Relaxed structures: I4/mmm In(101) on P63/mmc Ta4AlC3(0001)

12 cells of In(101) on 13 of Ta4AlC3(0001), with [13-1] along [7-5-20]; the film is strained by −1.8% and −2.5% in the plane and +3.6% along its normal. The learned potential PET-MAD placed the film on the substrate, for up to three pairs of terminations. DFT then relaxed up to 6 Å on each side of the interface, with the rest of the substrate held and the rest of the film rigid, and the same atoms of each slab alone.

The interface (Al13C39In60Ta52), relaxed in r2SCAN+rVV10:
164
Lattice="-3.1185 10.8026 0 -7.7961 -8.102 0 0 0 38.4" pbc="T T F"
Al -7.796 -4.505 7.586
Al -4.677 -4.505 7.586
Al -9.355 -1.805 7.586
Al -6.237 -1.805 7.586
Al -3.118 -1.805 7.586
Al -7.796 0.896 7.586
Al -4.677 0.896 7.586
Al -1.559 0.896 7.586
Al -9.355 3.597 7.586
Al -6.236 3.597 7.586
Al -3.118 3.597 7.586
Al -4.677 6.297 7.586
Al -3.118 8.998 7.586
Ta -6.241 -5.397 9.78
Ta -7.8 -2.697 9.78
Ta -4.681 -2.697 9.78
Ta -9.359 0.004 9.78
Ta -6.241 0.004 9.78
Ta -3.122 0.004 9.78
Ta -0.004 0.004 9.78
Ta -7.8 2.705 9.78
Ta -4.681 2.705 9.78
Ta -1.563 2.705 9.78
Ta -6.241 5.405 9.78
Ta -3.122 5.405 9.78
Ta -4.681 8.106 9.78
C -7.798 -6.301 10.973
C -6.239 -3.6 10.973
C -7.798 -0.899 10.973
C -4.68 -0.899 10.973
C -1.561 -0.899 10.973
C -9.357 1.801 10.973
C -6.239 1.801 10.973
C -3.12 1.801 10.973
C -7.798 4.502 10.973
C -4.68 4.502 10.973
C -1.561 4.502 10.973
C -6.239 7.203 10.973
C -3.12 7.203 10.973
Ta -7.797 -4.502 12.259
Ta -4.679 -4.502 12.259
Ta -9.357 -1.801 12.259
Ta -6.238 -1.801 12.259
Ta -3.12 -1.801 12.259
Ta -7.797 0.899 12.259
Ta -4.679 0.899 12.259
Ta -1.56 0.899 12.259
Ta -9.357 3.6 12.259
Ta -6.238 3.6 12.259
Ta -3.12 3.6 12.259
Ta -4.679 6.3 12.259
Ta -3.12 9.001 12.259
C -6.236 -5.404 13.583
C -7.796 -2.702 13.583
C -4.677 -2.703 13.584
C -9.356 0.001 13.583
C -6.235 0 13.583
C -3.117 -0.001 13.584
C 0 0.001 13.584
C -7.795 2.702 13.584
C -4.676 2.702 13.583
C -1.56 2.699 13.584
C -6.237 5.401 13.585
C -3.12 5.401 13.584
C -4.68 8.102 13.583
Ta -7.796 -6.297 14.926
Ta -6.236 -3.601 14.925
Ta -7.794 -0.899 14.927
Ta -4.673 -0.903 14.924
Ta -1.553 -0.9 14.926
Ta -9.354 1.806 14.923
Ta -6.234 1.802 14.925
Ta -3.12 1.797 14.925
Ta -7.796 4.501 14.928
Ta -4.675 4.503 14.929
Ta -1.564 4.5 14.923
Ta -6.237 7.204 14.929
Ta -3.12 7.202 14.924
C -7.802 -4.492 16.211
C -4.682 -4.502 16.207
C -9.367 -1.804 16.196
C -6.236 -1.811 16.197
C -3.124 -1.808 16.206
C -7.794 0.905 16.196
C -4.689 0.889 16.211
C -1.562 0.897 16.202
C -9.352 3.598 16.205
C -6.238 3.599 16.206
C -3.123 3.604 16.206
C -4.681 6.3 16.207
C -3.11 8.994 16.211
Ta -6.242 -5.411 17.38
Ta -7.809 -2.7 17.369
Ta -4.696 -2.706 17.392
Ta -9.348 -0.001 17.364
Ta -6.238 -0.016 17.366
Ta -3.117 -0.008 17.379
Ta -10.913 2.699 17.377
Ta -7.788 2.687 17.387
Ta -4.674 2.697 17.38
Ta -1.569 2.694 17.377
Ta -6.24 5.397 17.382
Ta -3.118 5.408 17.39
Ta -4.686 8.103 17.381
In -7.806 -6.308 19.813
In -6.319 -3.49 19.812
In -4.792 -0.886 19.822
In -1.571 -0.888 19.812
In -9.317 1.712 19.812
In -6.312 1.671 19.806
In -3.12 1.812 19.818
In -7.829 4.513 19.838
In -4.701 4.462 19.832
In -1.511 4.583 19.822
In -6.213 7.212 19.835
In -2.982 7.211 19.804
In -9.55 -0.35 22.542
In -4.935 -4.868 22.589
In -7.283 -2.629 22.55
In -4.113 -1.697 22.647
In -6.444 0.52 22.584
In -8.865 2.74 22.61
In -5.772 3.621 22.567
In -4.862 6.768 22.597
In -8.017 -5.839 22.72
In -1.051 -0.849 22.716
In -3.341 1.472 22.732
In -2.546 4.537 22.658
In -8.191 -3.978 25.469
In -5.072 -3.078 25.469
In -7.411 -0.827 25.469
In -4.293 0.073 25.469
In -1.174 0.973 25.469
In -9.75 1.423 25.469
In -6.632 2.324 25.469
In -3.513 3.224 25.469
In -8.971 4.574 25.469
In -5.852 5.474 25.469
In -2.734 6.375 25.469
In -5.072 8.625 25.469
In -6.354 -4.418 28.219
In -8.693 -2.167 28.219
In -5.574 -1.267 28.219
In -2.456 -0.366 28.219
In -7.913 0.984 28.219
In -4.795 1.884 28.219
In -1.676 2.784 28.219
In -10.252 3.234 28.219
In -7.133 4.135 28.219
In -4.015 5.035 28.219
In -6.354 7.285 28.219
In -3.235 8.186 28.219
In -7.635 -5.745 30.987
In -6.856 -2.594 30.987
In -3.737 -1.694 30.987
In -9.194 -0.344 30.987
In -6.076 0.556 30.987
In -2.958 1.457 30.987
In -8.415 2.807 30.987
In -5.296 3.707 30.987
In -2.178 4.607 30.987
In -7.635 5.958 30.987
In -4.517 6.858 30.987
In -3.737 10.009 30.987

The strained slab of I4/mmm In(101) alone (In60), relaxed in r2SCAN+rVV10:
60
Lattice="-3.1185 10.8026 0 -7.7961 -8.102 0 0 0 25.6" pbc="T T F"
In -7.457 -7.465 7.159
In -6.68 -4.317 7.16
In -3.561 -3.412 7.159
In -9.016 -2.064 7.159
In -5.899 -1.166 7.16
In -2.778 -0.262 7.162
In -8.238 1.087 7.16
In -5.121 1.985 7.155
In -2.003 2.888 7.159
In -7.457 4.239 7.159
In -4.341 5.139 7.158
In -3.56 8.287 7.161
In -7.962 -5.673 9.977
In -4.842 -4.773 9.977
In -7.177 -2.523 9.977
In -4.059 -1.621 9.977
In -0.94 -0.723 9.977
In -9.517 -0.273 9.978
In -6.4 0.629 9.975
In -3.283 1.529 9.976
In -8.738 2.88 9.976
In -5.619 3.779 9.975
In -2.502 4.681 9.976
In -4.842 6.93 9.976
In -6.163 -6.077 12.794
In -8.502 -3.826 12.794
In -5.383 -2.926 12.794
In -2.265 -2.026 12.794
In -7.722 -0.676 12.794
In -4.604 0.225 12.794
In -1.485 1.125 12.794
In -10.061 1.575 12.794
In -6.942 2.475 12.794
In -3.824 3.375 12.794
In -6.163 5.626 12.794
In -3.044 6.526 12.794
In -7.444 -7.417 15.544
In -6.664 -4.266 15.544
In -3.546 -3.366 15.544
In -9.003 -2.015 15.544
In -5.885 -1.115 15.544
In -2.766 -0.215 15.544
In -8.224 1.136 15.544
In -5.105 2.036 15.544
In -1.987 2.936 15.544
In -7.444 4.286 15.544
In -4.326 5.187 15.544
In -3.546 8.337 15.544
In -7.946 -5.594 18.312
In -4.828 -4.694 18.312
In -7.166 -2.443 18.312
In -4.048 -1.543 18.312
In -0.929 -0.642 18.312
In -9.505 -0.192 18.312
In -6.387 0.708 18.312
In -3.268 1.608 18.312
In -8.726 2.958 18.312
In -5.607 3.859 18.312
In -2.489 4.759 18.312
In -4.828 7.009 18.312
